Relaxed surfaces of Mn4B6O12Te (I-43m)

Miller indices refer to the conventional cell with roughly a = 7.8 Å. A slab's termination, or an adsorbate's site, needn't be the most stable one. Unless it was free, the lattice is the bulk crystal's, which may come from another functional.

A (310) slab (30 B, 20 Mn, 60 O and 5 Te atoms), relaxed in r2SCAN+U with the first 47 atoms held:
115
Lattice="7.9169 0 0 -3.9585 12.5178 0 0 0 27.8191" pbc="T T F"
O 7.504 1.021 11.406
Mn 5.505 0.548 11.643
O 0.412 9.273 11.686
O -1.172 5.017 11.937
B -1.979 6.259 11.917
B 1.979 6.259 11.917
O -1.172 7.501 11.896
O 0.412 3.245 12.147
Mn -2.412 11.97 12.191
O -0.412 11.496 12.427
B 0 1.878 12.543
B 0 8.137 12.543
Mn 2.412 3.481 12.621
O 1.172 7.24 12.679
O 2.787 5.497 12.898
O 1.172 1.231 13.178
O 5.13 6.28 13.159
Te 3.958 10.014 13.168
O 6.745 2.014 13.439
O 5.13 0.271 13.658
Mn 6.371 4.029 13.716
B 3.958 5.633 13.794
B 0 11.892 13.794
O -0.412 8.532 13.91
Mn -2.412 8.058 14.146
O 4.371 4.266 14.19
O 2.787 0.01 14.441
B 1.979 1.252 14.42
B 5.938 1.252 14.42
O 2.787 2.494 14.399
Mn 1.546 6.963 14.694
O 0.412 10.755 14.651
O 3.546 6.489 14.931
B 3.958 3.129 15.046
B 0 9.388 15.046
Mn 2.412 10.992 15.124
O 5.13 2.233 15.182
O 6.745 0.49 15.401
O 1.172 1.273 15.662
Te 0 5.007 15.672
O 1.172 8.742 15.682
O -1.172 9.524 15.943
O 5.13 7.781 16.162
Mn -1.546 11.54 16.22
B 0 0.626 16.298
B 3.958 6.885 16.298
O 3.546 3.525 16.413
O 4.136 0.881 7.464
Mn 5.979 1.417 8.025
O 6.646 3.234 8.007
O 1.192 3.534 8.119
B -0.047 12.191 8.064
Mn 2.286 1.778 8.3
O 0.935 11.27 8.323
O -1.372 12.056 8.436
O -2.887 10.259 8.74
B -0.045 3.152 8.784
O 3.736 5.837 8.987
O 0.315 1.676 9.142
B 3.969 9.518 9.145
Mn 5.508 4.528 9.275
Mn 2.085 4.82 9.274
O 2.685 9.954 9.369
B -2.086 11.277 9.409
B 1.886 11.253 9.397
O 2.715 12.468 9.371
O 4.31 8.208 9.498
O -0.401 4.026 9.947
B -0.035 0.592 10.024
B 3.95 6.748 10.039
Mn -1.716 8.533 10.235
O -2.891 12.162 10.234
O -1.161 10.492 10.366
Te 3.919 2.532 10.538
O 5.227 6.311 10.646
O 1.201 11.255 10.723
O 2.833 7.02 10.967
O 1.193 5.292 11.137
B -0.019 4.398 11.278
Mn 2.382 9.003 11.259
B 0 10.641 11.295
Mn 1.576 3.14 16.284
O -3.561 11.794 16.698
O 2.793 9.995 16.841
B -2.001 8.767 16.881
B 2.005 8.769 16.886
O 2.794 7.518 16.987
Mn 5.27 1.72 17.2
O 4.412 5.754 17.183
O 7.436 1.432 17.439
B 3.969 4.429 17.51
O -2.789 9.731 17.635
B 3.929 10.611 17.58
O -1.104 8.05 17.828
O 5.097 3.673 18.213
O 1.205 8.812 18.164
B -0.012 2.237 18.418
O 1.313 2.669 18.402
Te 3.69 0.065 18.49
O 2.831 4.541 18.501
B -0.157 8.753 18.592
Mn 5.544 6.724 18.773
O 3.597 10.917 18.934
B 6.199 3.832 18.989
B 1.765 3.872 18.997
Mn 2.349 7.001 19.042
Mn 1.589 10.711 19.145
O 6.962 2.724 19.275
O -1.286 5.055 19.455
O 0.427 6.675 19.617
O -0.475 9.555 19.606
B 0.087 5.423 19.727
Mn -2.566 9.911 19.709
O 0.986 4.396 19.977
Te 4.196 7.685 20.894

A (100) slab (18 B, 12 Mn, 36 O and 3 Te atoms), relaxed in r2SCAN+U with the first 25 atoms held:
69
Lattice="7.9169 0 0 0 7.9169 0 0 0 26.1554" pbc="T T F"
B 3.958 0 11.098
B 0 3.958 11.098
Mn 5.505 2.412 11.532
Mn 2.412 5.505 11.532
O 5.13 0.412 11.906
O 7.504 2.787 11.906
O 0.412 5.13 11.906
O 2.787 7.504 11.906
O 1.172 1.172 12.665
O 6.745 6.745 12.665
B 1.979 0 13.078
B 5.938 0 13.078
B 0 1.979 13.078
Te 3.958 3.958 13.078
B 0 5.938 13.078
O 6.745 1.172 13.49
O 1.172 6.745 13.49
O 2.787 0.412 14.25
O 0.412 2.787 14.25
O 7.504 5.13 14.25
O 5.13 7.504 14.25
Mn 2.412 2.412 14.624
Mn 5.505 5.505 14.624
B 3.958 0 15.057
B 0 3.958 15.057
B 3.958 0 6.537
O 4.835 0.896 6.544
O 3.082 7.021 6.544
Mn 6.155 1.903 7.673
Mn 1.762 6.014 7.673
O 6.664 3.725 7.907
O 1.253 4.192 7.907
Te 0 0 8.646
O 2.895 2.792 8.821
O 5.022 5.125 8.821
B 1.746 3.581 8.944
B 6.171 4.336 8.944
B 3.808 2.068 9.5
O 5.132 2.262 9.52
O 2.785 5.655 9.52
B 4.109 5.849 9.5
O 3.319 1.044 10.295
O 1.165 3.481 10.284
O 6.752 4.435 10.284
O 4.598 6.873 10.295
Mn 1.268 1.361 10.586
Mn 6.649 6.556 10.586
Mn 6.649 1.361 15.57
Mn 1.268 6.556 15.57
O 4.598 1.044 15.86
O 6.752 3.481 15.871
O 1.165 4.436 15.871
O 3.319 6.873 15.86
O 2.785 2.262 16.635
O 5.132 5.655 16.635
B 4.109 2.068 16.655
B 3.808 5.849 16.655
B 6.171 3.581 17.211
B 1.746 4.336 17.211
O 5.022 2.792 17.334
O 2.895 5.125 17.334
Te 0 0 17.511
O 1.253 3.725 18.248
O 6.664 4.192 18.248
Mn 1.763 1.903 18.484
Mn 6.154 6.014 18.484
B 3.958 0 19.62
O 3.083 0.897 19.613
O 4.834 7.02 19.613

A (310) slab (30 B, 20 Mn, 60 O and 5 Te atoms), relaxed in r2SCAN+U with the first 42 atoms held:
115
Lattice="7.9169 0 0 -3.9585 12.5178 0 0 0 26.8171" pbc="T T F"
O 0.412 3.245 11.135
Mn -2.412 11.97 11.179
O -0.412 11.496 11.416
B 0 1.878 11.531
B 0 8.137 11.531
Mn 2.412 3.481 11.609
O 1.172 7.24 11.667
O 2.787 5.497 11.886
O 5.13 6.28 12.147
O 1.172 1.231 12.166
Te 3.958 10.014 12.157
O 6.745 2.014 12.427
O 5.13 0.271 12.647
Mn 6.371 4.029 12.705
B 3.958 5.633 12.783
B 0 11.892 12.783
O -0.412 8.532 12.898
Mn -2.412 8.058 13.135
O 4.371 4.266 13.178
O 2.787 0.01 13.429
B 1.979 1.252 13.409
B 5.938 1.252 13.409
O 2.787 2.494 13.388
O 0.412 10.755 13.639
Mn 1.546 6.963 13.682
O 3.546 6.489 13.919
B 3.958 3.129 14.034
B 0 9.388 14.034
Mn 2.412 10.992 14.113
O 5.13 2.233 14.17
O 6.745 0.49 14.39
O 1.172 1.273 14.651
Te 0 5.007 14.66
O 1.172 8.742 14.67
O -1.172 9.524 14.931
O 5.13 7.781 15.15
Mn -1.546 11.54 15.208
B 0 0.626 15.286
B 3.958 6.885 15.286
O 3.546 3.525 15.401
Mn 1.546 3.051 15.638
O -3.546 11.777 15.682
O 1.241 3.517 7.256
O -1.367 12.097 7.298
Mn 2.203 1.44 7.373
O 3.84 5.892 7.931
O -2.939 10.337 7.857
O 0.2 1.7 8.134
B 0.281 3.057 8.099
B 3.997 9.53 8.244
Mn 2.224 4.885 8.31
B -2.016 11.443 8.309
O 2.888 12.3 8.443
O 4.353 8.215 8.531
O 2.667 9.897 8.534
Mn 5.417 4.599 8.648
B 2.247 11.208 8.847
O -0.488 3.919 8.9
B 3.978 6.811 9.017
B -0.043 0.589 9.066
O -2.753 12.366 9.237
O -1.095 10.591 9.312
Te 3.843 2.532 9.387
Mn -1.704 8.695 9.351
O 5.194 6.327 9.701
O 1.192 11.355 9.704
O 2.784 6.959 9.88
O 1.145 5.263 10.098
B -0.031 4.386 10.309
B -0.007 10.677 10.289
O 7.432 1.05 10.391
Mn 2.364 8.868 10.459
O 0.379 9.271 10.628
Mn 5.416 0.735 10.696
O -1.19 5.007 10.902
B 1.972 6.224 10.905
B -1.969 6.267 10.947
O -1.13 7.486 10.873
O 2.881 9.931 15.796
O 2.79 7.457 15.939
B 2.028 8.731 15.928
B -1.985 8.801 15.962
O 4.424 5.729 16.075
Mn 5.367 1.768 16.318
O -0.47 1.496 16.355
B 3.928 4.418 16.542
Mn -1.567 6.106 16.538
B 3.954 10.598 16.542
O -2.766 9.747 16.725
O -1.131 8.018 16.84
O 1.224 8.78 17.098
O 5.118 3.713 17.162
Te 0.14 12.186 17.298
O 2.825 4.57 17.429
O 1.075 2.85 17.526
B -0.024 1.913 17.726
B 0.027 8.214 17.741
O 3.514 11.121 17.842
B 6.204 3.747 18.013
Mn 2.617 6.574 18.037
O 0.457 6.71 18.094
O 6.737 2.565 18.343
O -1.163 5.005 18.296
O 0.389 0.801 18.536
B 1.966 3.62 18.48
B 0.172 5.448 18.568
B -3.523 11.939 18.572
Mn 1.699 9.946 18.767
O -0.234 8.989 18.871
Mn -2.197 9.471 18.975
O 1.132 4.693 19.099
Mn 2.468 0.922 19.194
O 2.713 2.828 19.286
O -2.509 11.473 19.325
Te 3.518 8.2 20

A (211) slab (24 B, 16 Mn, 48 O and 4 Te atoms), relaxed in r2SCAN+U with the first 38 atoms held:
92
Lattice="6.8563 0 0 0 11.1963 0 0 0 27.2083" pbc="T T F"
O 5.686 1.679 11.329
O 5.686 9.517 11.329
B 3.428 4.199 11.49
B 3.428 6.998 11.49
Mn 5.964 5.598 11.591
O 4.809 3.919 11.949
O 4.809 7.277 11.949
Te 2.285 0 12.298
Mn 4.963 0 12.298
B 5.714 2.799 12.298
O 0.238 3.336 12.311
O 0.238 7.86 12.311
B 5.714 8.397 12.298
O 2.524 3.941 12.635
O 2.524 7.255 12.635
O 0.694 5.598 12.918
B 1.143 4.199 13.106
B 1.143 6.998 13.106
O 5.265 2.262 13.604
O 5.265 8.934 13.604
O 5.686 0 14.237
Mn 3.678 3.411 14.268
Mn 3.678 7.785 14.268
O 1.115 3.919 14.561
O 1.115 7.277 14.561
B 5.714 1.4 14.722
B 5.714 9.797 14.722
Mn 1.393 0 14.823
O 0.238 1.679 15.181
O 0.238 9.517 15.181
O 2.524 2.262 15.543
B 1.143 2.799 15.53
Mn 0.393 5.598 15.53
Te 4.571 5.598 15.53
B 1.143 8.397 15.53
O 2.524 8.934 15.543
O 4.809 1.657 15.867
O 4.809 9.539 15.867
O 0.339 8.965 7.166
Mn 5.707 7.842 7.655
O 1.184 11.162 7.878
Mn 5.462 3.88 8.004
O 3.488 3.842 8.133
O 3.769 7.226 8.128
B 0.941 9.664 8.165
Mn 3.572 10.933 8.526
B 1.284 1.067 8.632
O 2.437 9.283 8.573
O 2.595 1.604 8.719
Mn 2.874 5.615 8.875
Te 0.149 5.719 8.986
B 3.448 8.287 9.024
O 4.886 2.292 9.101
B 3.461 2.794 9.118
O 4.753 9.104 9.07
O 0.308 1.673 9.41
O 0.236 9.59 9.486
O 5.282 0.051 9.676
B 5.73 1.408 9.879
B 5.733 9.818 9.889
O 3.001 3.257 10.425
O 2.998 7.846 10.38
O 3.4 5.579 10.976
Mn 1.418 8.989 10.998
Mn 1.412 2.204 11.127
O 3.002 11.18 16.032
B 3.431 1.367 16.297
B 3.427 9.837 16.282
O 0.599 3.352 16.83
O 0.757 7.903 16.845
O 1.367 5.613 17.362
Mn 6.246 9.405 17.461
Mn 5.905 2.061 17.638
O 3.401 1.538 17.731
O 3.345 9.527 17.792
B 1.146 4.18 17.931
B 1.253 6.997 17.901
Mn 3.609 5.265 18.042
O 2.437 3.677 18.321
B 3.604 8.249 18.259
O 2.679 7.273 18.388
O 4.984 3.64 18.569
O 4.959 8 18.584
B 2.877 2.415 18.734
B 5.839 6.972 19.013
O 0.307 7.176 18.982
Mn 2.576 0.026 19.069
O 0.328 4.307 19.089
B 5.862 4.504 19.058
Te 6.703 0.036 19.29
O 5.262 5.785 19.38
O 2.752 1.839 19.907

A (411) slab (36 B, 24 Mn, 72 O and 6 Te atoms), relaxed in r2SCAN+U with the first 53 atoms held:
138
Lattice="11.1963 0 0 -5.5981 11.8754 0 0 0 25.8723" pbc="T T F"
O 5.598 6.492 10.872
B -2.799 11.216 10.88
B 2.799 11.216 10.88
B 4.199 6.597 11.347
B 6.998 6.597 11.347
O -3.336 9.89 11.268
O 3.336 9.89 11.268
O -1.679 4.381 11.806
O 1.679 4.381 11.806
Te 0 7.917 11.813
O 3.336 0.127 12.015
O 7.86 0.127 12.015
O 5.598 9.617 11.977
Mn 5.598 4.185 12.134
Mn 2.187 1.835 12.222
Mn 9.01 1.835 12.222
O 3.919 5.394 12.164
O 7.277 5.394 12.164
O 3.941 7.779 12.202
O 7.255 7.779 12.202
B -4.199 9.236 12.28
B 4.199 9.236 12.28
Mn 0 5.34 12.542
B 2.799 4.618 12.746
B 8.397 4.618 12.746
O 0 11.77 12.738
O 3.336 3.293 13.134
O 7.86 3.293 13.134
B 4.199 0 13.213
B 6.998 0 13.213
Te 0 1.319 13.679
O -3.919 9.659 13.672
O 3.919 9.659 13.672
O 5.598 3.019 13.843
O -2.262 5.405 13.881
O 2.262 5.405 13.881
Mn 0 9.463 14
O -1.679 10.672 14.03
O 1.679 10.672 14.03
O 3.941 1.182 14.068
O 7.255 1.182 14.068
B 4.199 2.639 14.146
B 6.998 2.639 14.146
Mn 3.411 7.113 14.088
Mn 7.785 7.113 14.088
Mn 5.598 10.618 14.408
O 0 5.173 14.604
B -2.799 9.896 14.612
B 2.799 9.896 14.612
O -2.262 8.571 15
O 2.262 8.571 15
B -1.4 5.278 15.079
B 1.4 5.278 15.079
O 0 8.696 7.009
B -1.151 8.499 7.733
B 1.151 8.499 7.733
Te 5.598 9.074 8.01
O -1.918 9.665 8.083
O 1.918 9.665 8.083
Mn 3.328 3.165 8.236
Mn 7.868 3.165 8.236
O 3.965 5.307 8.216
O 7.231 5.307 8.216
O 2.258 1.618 8.323
O 8.938 1.618 8.323
O -1.531 7.389 8.349
O 1.531 7.389 8.349
O 0 11.091 8.259
Mn 5.598 6.438 8.582
B -1.222 10.668 8.731
B 1.222 10.668 8.731
O 0 1.094 9.035
B 3.152 5.53 9.265
B 8.044 5.53 9.265
Mn 0 6.384 9.339
B 1.365 1.427 9.361
B 9.831 1.427 9.361
O 2.189 4.573 9.433
O 9.008 4.573 9.433
Mn -3.216 8.605 9.512
Mn 3.216 8.605 9.512
Te 5.598 2.79 9.804
Mn 5.598 10.964 10.049
O -1.603 11.082 9.959
O 1.603 11.082 9.959
O 0 4.463 10.144
O 3.335 6.606 10.161
O 7.861 6.606 10.161
O 1.752 0.107 10.287
O 9.444 0.107 10.287
O 1.472 2.506 10.438
O 9.725 2.506 10.438
B -1.34 3.924 10.444
B 1.34 3.924 10.444
Mn 5.598 0.359 10.744
O 3.961 3.027 15.521
O 7.235 3.027 15.521
Mn 0 3.044 15.628
Te 5.598 6.448 15.757
O 0 8.366 15.811
O -3.284 10.686 15.784
O 3.284 10.686 15.784
O -1.728 4.116 15.933
O 1.728 4.116 15.933
Mn 3.622 0.457 15.982
Mn 7.574 0.457 15.982
O -1.645 6.486 15.988
O 1.645 6.486 15.988
B -1.419 7.922 16.001
B 1.419 7.922 16.001
O 5.598 10.345 16.395
B 2.891 3.298 16.456
B 8.305 3.298 16.456
O 2.293 1.934 16.818
O 8.903 1.934 16.818
Mn 5.598 3.672 16.793
B -4.241 10.599 16.918
B 4.241 10.599 16.918
B 1.253 1.231 17.355
B 9.943 1.231 17.355
Mn 3.033 5.751 17.437
Mn 8.163 5.751 17.437
O -1.748 8.487 17.389
O 1.748 8.487 17.389
O 0 1.878 17.455
O 3.553 3.899 17.576
O 7.643 3.899 17.576
Mn 0 9.666 17.589
O -4.162 11.821 17.68
O 4.162 11.821 17.68
O -3.947 9.48 17.836
O 3.947 9.48 17.836
Te 5.598 0.388 17.902
B -3.043 8.462 17.93
B 3.043 8.462 17.93
Mn 5.598 8.034 18.069
O 3.545 7.35 18.526
O 7.651 7.35 18.526
